Relaxed structures: Fm-3m CaF2(110) on Ibam SiS2(010)

3 cells of CaF2(110) on 2 of SiS2(010), with [001] along [001]; the film is strained by +1.8% and −3.1% in the plane and +1.1% along its normal. The learned potential PET-MAD placed the film on the substrate, for up to three pairs of terminations. DFT then relaxed up to 6 Å on each side of the interface, with the rest of the substrate held and the rest of the film rigid, and the same atoms of each slab alone.

The interface (30 Ca, 60 F, 32 S and 16 Si atoms), relaxed in r2SCAN+rVV10:
138
Lattice="5.5245 0 0 0 11.1591 0 0 0 50.4" pbc="T T F"
S 2.76 1.646 6.687
S 5.522 3.941 6.691
S 2.76 7.226 6.687
S 5.522 9.521 6.691
Si 1.379 2.792 7.84
Si 4.141 2.793 7.841
Si 1.379 8.371 7.84
Si 4.141 8.373 7.841
S 5.522 1.631 8.977
S 2.759 3.947 8.982
S 5.522 7.211 8.977
S 2.759 9.527 8.982
S 2.762 1.167 11.551
S 0 4.412 11.551
S 2.762 6.747 11.551
S 0 9.992 11.551
Si 1.381 0 12.679
Si 4.143 0 12.679
Si 1.381 5.58 12.679
Si 4.143 5.58 12.679
S 0 1.167 13.807
S 2.762 4.412 13.807
S 0 6.747 13.807
S 2.762 9.992 13.807
S 2.762 1.623 16.298
S 0 3.957 16.298
S 2.762 7.202 16.298
S 0 9.537 16.298
Si 1.381 2.79 17.426
Si 4.143 2.79 17.426
Si 1.381 8.369 17.426
Si 4.143 8.369 17.426
S 0 1.623 18.554
S 2.762 3.957 18.554
S 0 7.202 18.554
S 2.762 9.537 18.554
S 2.766 1.13 21.035
S 0.001 4.422 20.99
S 2.763 6.743 21.245
S 0.004 9.976 21.2
Si 1.367 5.473 22.245
Si 4.159 5.473 22.244
Si 1.372 0.069 22.256
Si 4.16 0.069 22.255
S 2.763 4.18 23.23
S 0.004 1.273 23.355
S 0.001 6.473 23.521
S 2.766 10.171 23.487
F 1.446 2.149 26.188
F 4.093 2.149 26.188
F 1.447 5.884 26.226
F 4.091 5.884 26.227
F 1.434 9.572 26.239
F 4.105 9.572 26.238
Ca 2.77 0.284 26.377
Ca 2.77 4.013 26.373
Ca 2.77 7.735 26.425
Ca 0.008 2.148 28.068
Ca 0.008 5.864 28.094
Ca 0.008 9.59 28.097
F 1.399 0.294 28.181
F 4.141 0.294 28.181
F 1.398 4.004 28.178
F 4.141 4.004 28.178
F 1.396 7.724 28.209
F 4.144 7.725 28.209
Ca 2.77 0.292 30.12
F 1.368 2.148 30.088
F 4.171 2.148 30.088
Ca 2.77 4.003 30.119
F 1.371 5.861 30.094
F 4.169 5.861 30.094
Ca 2.77 7.726 30.133
F 1.372 9.591 30.094
F 4.168 9.591 30.095
F 1.407 0.287 32.03
F 4.132 0.287 32.03
Ca 0.008 2.147 32.031
F 1.407 4.007 32.03
F 4.132 4.006 32.03
Ca 0.008 5.867 32.031
F 1.407 7.726 32.03
F 4.132 7.726 32.03
Ca 0.008 9.587 32.031
Ca 2.77 0.288 33.97
F 1.37 2.147 33.97
F 4.169 2.147 33.97
Ca 2.77 4.007 33.97
F 1.37 5.866 33.97
F 4.169 5.867 33.97
Ca 2.77 7.727 33.97
F 1.37 9.586 33.97
F 4.169 9.586 33.97
F 1.407 0.287 35.91
F 4.132 0.287 35.91
Ca 0.008 2.147 35.91
F 1.407 4.007 35.91
F 4.132 4.006 35.91
Ca 0.008 5.867 35.91
F 1.407 7.726 35.91
F 4.132 7.726 35.91
Ca 0.008 9.587 35.91
F 1.37 2.147 37.85
F 4.169 2.147 37.85
F 1.37 5.866 37.85
F 4.169 5.867 37.85
F 1.37 9.586 37.85
F 4.169 9.586 37.85
Ca 2.77 0.288 37.85
Ca 2.77 4.007 37.85
Ca 2.77 7.727 37.85
F 1.409 0.286 39.799
F 4.132 0.286 39.799
Ca 0.008 2.147 39.765
F 1.409 4.006 39.799
F 4.132 4.006 39.799
Ca 0.008 5.866 39.765
F 1.409 7.725 39.799
F 4.132 7.726 39.799
Ca 0.008 9.586 39.765
F 1.377 2.145 41.704
F 4.159 2.144 41.705
F 1.377 5.865 41.704
F 4.159 5.864 41.705
F 1.377 9.585 41.704
F 4.159 9.584 41.705
Ca 2.769 0.285 41.817
Ca 2.769 4.005 41.817
Ca 2.769 7.725 41.817
Ca 0.007 2.145 43.491
Ca 0.007 5.864 43.491
Ca 0.007 9.584 43.491
F 1.325 0.285 43.689
F 4.215 0.284 43.694
F 1.325 4.005 43.689
F 4.215 4.004 43.694
F 1.325 7.725 43.689
F 4.215 7.723 43.694

The strained slab of Fm-3m CaF2(110) alone (30 Ca and 60 F atoms), relaxed in r2SCAN+rVV10:
90
Lattice="5.5245 0 0 0 11.1591 0 0 0 30.72" pbc="T T F"
F 1.447 2.142 6.628
F 4.094 2.143 6.628
F 1.447 5.862 6.628
F 4.094 5.862 6.628
F 1.447 9.582 6.628
F 4.094 9.582 6.628
Ca 2.77 0.283 6.812
Ca 2.77 4.002 6.812
Ca 2.77 7.722 6.812
Ca 0.008 2.143 8.495
Ca 0.008 5.863 8.495
Ca 0.008 9.582 8.495
F 1.397 0.283 8.604
F 4.142 0.283 8.605
F 1.397 4.003 8.604
F 4.142 4.003 8.605
F 1.397 7.722 8.604
F 4.142 7.722 8.605
Ca 2.77 0.284 10.542
F 1.369 2.144 10.506
F 4.17 2.144 10.506
Ca 2.77 4.004 10.542
F 1.369 5.864 10.506
F 4.17 5.864 10.506
Ca 2.77 7.724 10.542
F 1.369 9.583 10.506
F 4.17 9.583 10.506
F 1.407 0.285 12.449
F 4.132 0.285 12.45
Ca 0.008 2.145 12.45
F 1.407 4.005 12.449
F 4.132 4.004 12.45
Ca 0.008 5.865 12.45
F 1.407 7.724 12.449
F 4.132 7.724 12.45
Ca 0.008 9.585 12.45
Ca 2.77 0.285 14.39
F 1.37 2.144 14.389
F 4.169 2.145 14.389
Ca 2.77 4.005 14.39
F 1.37 5.864 14.389
F 4.169 5.864 14.389
Ca 2.77 7.725 14.39
F 1.37 9.584 14.389
F 4.169 9.584 14.389
F 1.407 0.285 16.329
F 4.132 0.285 16.329
Ca 0.008 2.145 16.33
F 1.407 4.005 16.329
F 4.132 4.004 16.329
Ca 0.008 5.865 16.33
F 1.407 7.724 16.329
F 4.132 7.724 16.329
Ca 0.008 9.585 16.33
Ca 2.77 0.285 18.27
F 1.37 2.144 18.269
F 4.169 2.145 18.269
Ca 2.77 4.005 18.27
F 1.37 5.864 18.269
F 4.169 5.864 18.269
Ca 2.77 7.725 18.27
F 1.37 9.584 18.269
F 4.169 9.584 18.269
F 1.409 0.284 20.218
F 4.132 0.284 20.219
Ca 0.008 2.144 20.185
F 1.409 4.004 20.218
F 4.132 4.004 20.219
Ca 0.008 5.864 20.185
F 1.409 7.723 20.218
F 4.132 7.723 20.219
Ca 0.008 9.584 20.185
F 1.377 2.143 22.123
F 4.159 2.142 22.125
F 1.377 5.863 22.123
F 4.159 5.862 22.125
F 1.377 9.582 22.123
F 4.159 9.582 22.125
Ca 2.769 0.283 22.236
Ca 2.769 4.003 22.236
Ca 2.769 7.723 22.236
Ca 0.007 2.142 23.91
Ca 0.007 5.862 23.91
Ca 0.007 9.582 23.91
F 1.325 0.283 24.108
F 4.215 0.282 24.114
F 1.325 4.003 24.108
F 4.215 4.001 24.114
F 1.325 7.722 24.108
F 4.215 7.721 24.114
